Relaxed surfaces of CoFe4Sb4 (I4/m)

Miller indices refer to the conventional cell with roughly a = 9.2 Å, c = 3.8 Å. A slab's termination, or an adsorbate's site, needn't be the most stable one. Unless it was free, the lattice is the bulk crystal's, which may come from another functional.

A (110) slab (2 Co, 8 Fe and 8 Sb atoms, net moment 23.5 μB), relaxed in r2SCAN:
18
Lattice="3.9208 0 0 1.9604 6.5803 0 0 0 25.5665" pbc="T T F"
Sb 1.96 5.188 7.186
Fe 1.96 0.289 7.979
Sb 3.921 2.126 8.095
Fe 3.921 4.7 9.01
Co 1.96 6.421 9.539
Fe 1.96 1.532 10.003
Sb 1.96 4.098 10.828
Fe 3.921 5.942 11.085
Sb 3.921 1.187 11.815
Sb 3.921 5.394 13.752
Fe 3.921 0.639 14.482
Sb 1.96 2.482 14.738
Fe 1.96 5.049 15.564
Co 1.96 0.159 16.028
Fe 3.921 1.88 16.557
Sb 3.921 4.455 17.471
Fe 1.96 6.292 17.587
Sb 1.96 1.392 18.381

A (101) slab (3 Co, 12 Fe and 12 Sb atoms, net moment 37.1 μB), relaxed in r2SCAN with the first 9 atoms held:
27
Lattice="6.8661 0 0 0.5597 6.8433 0 0 0 24.414" pbc="T T F"
Sb 1.231 2.162 10.753
Fe 5.314 5.949 10.972
Fe 0.503 4.729 11.26
Fe 5.803 1.083 11.861
Fe 1.552 6.706 12.15
Sb 5.075 3.65 12.369
Sb 3.492 0.388 13.074
Co 6.306 5.812 13.368
Sb 1.695 4.392 13.661
Sb 1.989 3.203 7.171
Fe 1.49 5.941 7.72
Sb 5.697 6.268 7.818
Fe 0.261 1.571 8.098
Fe 2.45 0.898 8.729
Fe 7.057 4.236 8.955
Sb 4.845 1.9 9.447
Co 7.386 6.791 9.9
Sb 2.769 5.328 9.988
Sb 0.131 1.175 14.432
Fe 4.147 4.861 14.572
Fe 6.308 3.709 14.867
Fe 4.682 0.003 15.404
Fe 0.568 5.74 15.646
Sb 4.051 2.594 15.967
Co 5.292 4.782 16.731
Sb 2.924 5.849 16.839
Sb 0.719 3.659 17.244

A (112) slab (6 Co, 24 Fe and 24 Sb atoms, net moment 72.7 μB), relaxed in r2SCAN with the first 20 atoms held:
54
Lattice="6.8661 0 0 0 13.1606 0 0 0 25.4571" pbc="T T F"
Fe 4.754 12.635 10.802
Sb 5.075 4.227 10.898
Fe 5.803 1.62 11.114
Co 6.306 6.58 11.264
Fe 6.81 11.541 11.414
Sb 0.672 8.933 11.631
Fe 0.992 0.525 11.727
Sb 1.695 5.295 11.936
Sb 3.492 1.285 12.471
Fe 4.195 6.055 12.681
Sb 4.515 10.808 12.776
Fe 5.243 8.2 12.993
Co 5.747 0 13.143
Fe 6.25 4.961 13.293
Sb 0.112 2.353 13.51
Fe 0.433 7.106 13.606
Sb 1.136 11.876 13.815
Sb 2.932 7.865 14.35
Fe 3.635 12.635 14.56
Sb 3.956 4.227 14.655
Sb 6.433 4.304 7.14
Co 0.571 6.581 7.738
Sb 1.486 8.935 7.717
Fe 0.128 1.767 7.795
Fe 0.971 11.541 7.995
Sb 2.824 5.423 8.188
Fe 2.127 0.502 8.41
Sb 4.642 1.182 8.699
Fe 5.356 5.957 8.922
Sb 5.518 10.819 9.002
Fe 6.38 8.273 9.325
Co 0.027 13.146 9.476
Fe 0.582 4.956 9.565
Sb 1.372 2.492 9.933
Fe 1.587 7.154 9.863
Sb 2.318 11.711 10.215
Sb 4.06 7.873 10.465
Fe 4.64 1.7 14.781
Co 5.283 6.567 14.999
Fe 5.746 11.563 15.22
Sb 6.482 8.993 15.396
Fe 6.677 0.592 15.574
Sb 0.602 5.046 15.7
Fe 2.968 6.057 16.203
Sb 2.377 1.588 16.305
Fe 1.742 12.296 16.3
Co 4.449 0.043 16.733
Sb 3.662 10.675 16.707
Fe 4.251 7.985 16.774
Fe 5.067 5.178 16.991
Fe 6.658 7.087 17.122
Sb 5.493 2.401 17.19
Sb 6.522 12.115 17.773
Sb 2.21 7.234 18.296

A (211) slab (4 Co, 16 Fe and 16 Sb atoms, net moment 49.3 μB), relaxed in r2SCAN:
36
Lattice="6.8661 0 0 -1.6792 8.6642 0 0 0 25.6761" pbc="T T F"
Sb 4.408 6.839 7.121
Sb 0.298 8.33 7.163
Fe 2.121 7.014 8.498
Co -0.447 6.349 8.646
Fe 0.962 4.535 8.733
Fe 0.024 0.093 8.839
Sb 5.27 4.244 9.626
Fe 4.343 6.741 9.853
Sb 4.587 0.524 9.975
Sb 1.272 2.107 10.021
Fe 0.444 8.127 10.003
Sb 2.029 5.711 10.72
Fe -0.509 6.249 11.182
Co 0.06 0.064 11.392
Fe 5.827 2.306 11.52
Sb 4.142 6.721 12.635
Fe 4.794 0.552 12.848
Fe 0.953 1.892 12.828
Sb 3.515 2.992 12.817
Sb 0.552 8.116 12.859
Sb -0.075 4.388 13.041
Fe 6.786 0.139 14.156
Co 5.687 2.38 14.284
Fe 4.577 4.86 14.494
Sb 2.038 5.397 14.956
Sb 4.475 0.337 15.656
Sb 1.16 1.92 15.701
Fe 3.623 2.982 15.673
Fe -0.276 4.368 15.823
Sb -1.202 6.865 16.05
Fe 5.723 2.352 16.838
Fe 3.106 6.573 16.943
Co 4.514 4.759 17.03
Fe 1.947 4.094 17.178
Sb 3.77 2.779 18.514
Sb -0.34 4.27 18.555

A (001) slab (6 Co, 24 Fe and 24 Sb atoms, net moment 70.2 μB), relaxed in r2SCAN:
54
Lattice="9.306 0 0 0 9.306 0 0 0 24.0819" pbc="T T F"
Sb 2.408 0.832 7.09
Sb 8.474 2.408 7.09
Sb 0.832 6.898 7.09
Sb 6.898 8.474 7.09
Co 0 0 7.268
Fe 3.753 3.122 7.53
Fe 6.184 3.753 7.53
Fe 3.122 5.553 7.53
Fe 5.553 6.184 7.53
Fe 7.766 0.761 9.076
Fe 0.761 1.54 9.076
Fe 8.545 7.766 9.076
Fe 1.54 8.545 9.076
Sb 5.376 1.877 9.195
Sb 1.877 3.93 9.195
Co 4.653 4.653 9.162
Sb 7.429 5.376 9.195
Sb 3.93 7.429 9.195
Sb 2.527 0.766 11.037
Sb 8.54 2.527 11.037
Fe 3.859 3.131 11.023
Fe 6.175 3.859 11.023
Fe 3.131 5.447 11.023
Fe 5.447 6.175 11.023
Sb 0.766 6.779 11.037
Sb 6.779 8.54 11.037
Co 0 0 11.117
Sb 5.419 2.126 13.045
Sb 2.126 3.887 13.045
Co 4.653 4.653 12.965
Sb 7.18 5.419 13.045
Sb 3.887 7.18 13.045
Fe 7.784 0.794 13.059
Fe 0.794 1.522 13.059
Fe 8.512 7.784 13.059
Fe 1.522 8.512 13.059
Co 0 0 14.92
Sb 2.776 0.723 14.887
Sb 8.583 2.776 14.887
Sb 0.723 6.53 14.887
Sb 6.53 8.583 14.887
Fe 3.892 3.113 15.006
Fe 6.193 3.892 15.006
Fe 3.113 5.414 15.006
Fe 5.414 6.193 15.006
Fe 7.775 0.9 16.552
Fe 0.9 1.531 16.552
Fe 8.406 7.775 16.552
Fe 1.531 8.406 16.552
Co 4.653 4.653 16.814
Sb 5.485 2.245 16.991
Sb 2.245 3.821 16.991
Sb 7.061 5.485 16.991
Sb 3.821 7.061 16.991

A (101) slab (3 Co, 12 Fe and 12 Sb atoms, net moment 36 μB), relaxed in r2SCAN with the first 9 atoms held:
27
Lattice="6.8661 0 0 0.5597 6.8433 0 0 0 24.5186" pbc="T T F"
Fe 5.803 1.083 10.753
Fe 1.552 6.706 11.042
Sb 5.075 3.65 11.26
Sb 3.492 0.388 11.966
Co 6.306 5.812 12.259
Sb 1.695 4.392 12.553
Sb 0.112 1.13 13.258
Fe 4.195 4.918 13.477
Fe 6.25 3.697 13.765
Sb 6.198 4.786 7.591
Fe 1.685 1.208 8.086
Sb 4.461 1.259 8.194
Co 7.25 6.82 8.732
Sb 2.667 5.501 8.809
Fe 6.491 2.585 8.958
Fe 5.182 5.93 9.817
Fe 0.426 4.777 10.082
Sb 1.806 2.48 10.275
Sb 3.381 2.3 14.244
Fe 4.761 0.003 14.436
Fe 0.565 5.693 14.702
Fe 5.562 2.195 15.56
Sb 3.08 6.122 15.71
Co 5.363 4.803 15.787
Sb 0.726 3.521 16.324
Fe 3.502 3.572 16.433
Sb 6.415 6.837 16.928

A (210) slab (5 Co, 20 Fe and 20 Sb atoms, net moment 59.5 μB), relaxed in r2SCAN:
45
Lattice="3.9208 0 0 0 20.8088 0 0 0 26.5298" pbc="T T F"
Sb 0 14.063 7.198
Sb 0 10.43 7.366
Fe 1.96 12.24 7.577
Fe 1.96 14.076 9.066
Sb 1.96 7.836 9.166
Co 0 12.306 9.216
Fe 1.96 10.551 9.274
Sb 1.96 4.249 9.401
Fe 0 6.074 9.558
Fe 1.96 12.425 10.809
Sb 0 14.478 10.811
Sb 0 1.732 11.2
Fe 0 7.824 11.175
Sb 0 10.563 11.181
Fe 0 4.456 11.322
Co 1.96 6.132 11.268
Sb 0 18.944 11.396
Fe 1.96 20.762 11.531
Fe 0 6.204 12.994
Sb 1.96 8.112 13.009
Fe 1.96 1.648 13.209
Sb 1.96 4.372 13.249
Co 0 0 13.265
Sb 1.96 16.437 13.28
Fe 1.96 19.161 13.321
Sb 1.96 12.697 13.521
Fe 0 14.605 13.536
Fe 1.96 0.047 14.999
Sb 0 1.864 15.134
Fe 0 16.353 15.208
Sb 0 10.246 15.349
Co 1.96 14.676 15.262
Sb 0 19.076 15.329
Fe 0 12.985 15.354
Sb 0 6.331 15.719
Fe 1.96 8.384 15.721
Fe 0 14.735 16.971
Sb 1.96 16.56 17.129
Co 0 8.503 17.314
Fe 1.96 10.258 17.256
Sb 1.96 12.973 17.364
Fe 1.96 6.733 17.464
Fe 1.96 8.569 18.953
Sb 0 10.378 19.163
Sb 0 6.746 19.332

A (130) slab (4 Co, 16 Fe and 16 Sb atoms, net moment 47.3 μB), relaxed in r2SCAN:
36
Lattice="3.9208 0 0 1.9604 14.714 0 0 0 28.4671" pbc="T T F"
Sb 1.96 14.584 7.271
Fe 1.96 1.135 8.674
Fe 3.921 13.477 8.733
Sb 3.921 2.665 9.648
Sb 1.96 12.06 9.846
Co 1.96 14.704 9.943
Sb 1.96 5.859 10.135
Fe 1.96 1.223 11.066
Fe 3.921 13.514 11.123
Fe 3.921 4.613 11.546
Fe 3.921 7.01 11.593
Sb 1.96 8.574 12.505
Sb 3.921 0.091 12.564
Co 1.96 5.895 12.786
Sb 1.96 3.258 12.851
Sb 3.921 11.605 13.045
Fe 3.921 4.768 13.963
Fe 3.921 7.197 13.972
Fe 1.96 10.46 14.496
Fe 1.96 12.889 14.504
Sb 1.96 6.052 15.423
Sb 3.921 14.398 15.616
Co 3.921 11.762 15.681
Sb 3.921 2.852 15.903
Sb 3.921 9.082 15.963
Fe 1.96 10.647 16.874
Fe 1.96 13.044 16.921
Fe 1.96 4.143 17.344
Fe 1.96 1.72 17.401
Sb 3.921 11.798 18.332
Co 3.921 2.952 18.524
Sb 3.921 5.596 18.621
Sb 3.921 0.277 18.819
Fe 1.96 4.179 19.734
Fe 1.96 1.808 19.793
Sb 3.921 3.073 21.196

A (231) slab (5 Co, 20 Fe and 20 Sb atoms, net moment 61 μB), relaxed in r2SCAN:
45
Lattice="6.8661 0 0 2.7986 11.4693 0 0 0 24.2372" pbc="T T F"
Sb 3.999 3.611 7.043
Sb 1.556 6.371 7.725
Fe 6.235 4.823 7.751
Sb 6.919 9.914 7.785
Fe 3.985 1.019 7.887
Sb 1.383 1.035 8.004
Co 6.036 2.351 8.079
Fe 1.466 3.709 8.213
Fe 8.822 11.384 8.628
Sb 5.065 6.701 9.226
Fe 5.159 3.954 9.685
Fe 7.37 8.027 9.656
Co 7.307 5.319 9.931
Sb 2.948 9.408 10.011
Fe 7.216 2.676 10.113
Fe 2.474 6.776 10.302
Sb 4.718 1.373 10.357
Sb 2.651 4.067 10.591
Sb 6.297 9.68 11.44
Fe 6.412 6.952 11.634
Fe 8.659 10.951 11.916
Sb 1.254 1.035 12.096
Sb 6.172 4.279 12.141
Co 8.545 8.392 12.119
Fe 1.566 5.832 12.322
Fe 3.812 9.832 12.603
Sb 3.927 7.104 12.797
Sb 4.775 1.248 13.646
Sb 2.708 3.941 13.88
Fe 7.75 10.007 13.935
Fe 7.076 2.638 14.125
Sb 7.277 7.376 14.226
Co 2.917 11.464 14.307
Fe 2.267 1.36 14.552
Fe 2.855 8.756 14.581
Sb 5.16 10.083 15.012
Fe 1.402 5.399 15.609
Fe 5.96 1.606 16.025
Co 1.39 2.964 16.158
Sb 6.043 4.28 16.233
Fe 3.44 4.295 16.351
Fe 1.191 0.491 16.486
Sb 3.306 6.869 16.452
Sb 8.669 10.413 16.512
Sb 3.427 1.704 17.194
